Relaxed crystal structures

CuNiO2 (I41/amd), relaxed in r2SCAN:
{"group": "I4_1/amd", "origin": 1, "cell": {"a": 4.04, "c": 9.13}, "sites": [["Cu", "4a", 0, 0, 0], ["Ni", "4b", 0, 0, 0.5], ["O", "8e", 0, 0, 0.2679]]}

CuNiO2 (Cmcm), relaxed in r2SCAN:
{"group": "Cmcm", "cell": {"a": 2.815, "b": 5.431, "c": 10.031}, "sites": [["Ni", "4a", 0, 0, 0], ["Cu", "4c", 0, 0.7972, 0.25], ["O", "8f", 0, 0.3099, 0.1135]]}

CuVO2 (C2/m), relaxed in r2SCAN:
{"group": "C2/m", "cell": {"a": 4.957, "b": 3.054, "c": 6.026, "beta": 106.13}, "sites": [["V", "2a", 0, 0, 0], ["Cu", "2d", 0, 0.5, 0.5], ["O", "4i", 0.3995, 0, 0.1825]]}

CaCuO2 (Cmcm), relaxed in r2SCAN:
{"group": "Cmcm", "cell": {"a": 3.304, "b": 15.788, "c": 3.822}, "sites": [["Ca", "4c", 0, 0.3282, 0.25], ["Cu", "4c", 0, 0.0626, 0.25], ["O", "4c", 0, 0.1832, 0.25], ["O", "4c", 0, 0.9409, 0.25]]}

CuCdO2 (P21/m), relaxed in r2SCAN:
{"group": "P2_1/m", "cell": {"a": 3.515, "b": 3.929, "c": 7.331, "beta": 90.29}, "sites": [["Cu", "2e", 0.1353, 0.25, 0.3779], ["Cd", "2e", 0.3333, 0.25, 0.8396], ["O", "2e", 0.3606, 0.25, 0.1452], ["O", "2e", 0.8993, 0.25, 0.6136]]}

CuNiO2 (C2), relaxed in r2SCAN:
{"group": "C2", "cell": {"a": 4.949, "b": 3.055, "c": 10.32, "beta": 105.04}, "sites": [["Ni", "4c", 0.4031, 0, 0.1207], ["Cu", "4c", 0.1577, 0.1637, 0.3707], ["O", "2a", 0, 0.0035, 0], ["O", "4c", 0.8076, -0.0228, 0.2362], ["O", "2b", 0, 0.8623, 0.5]]}
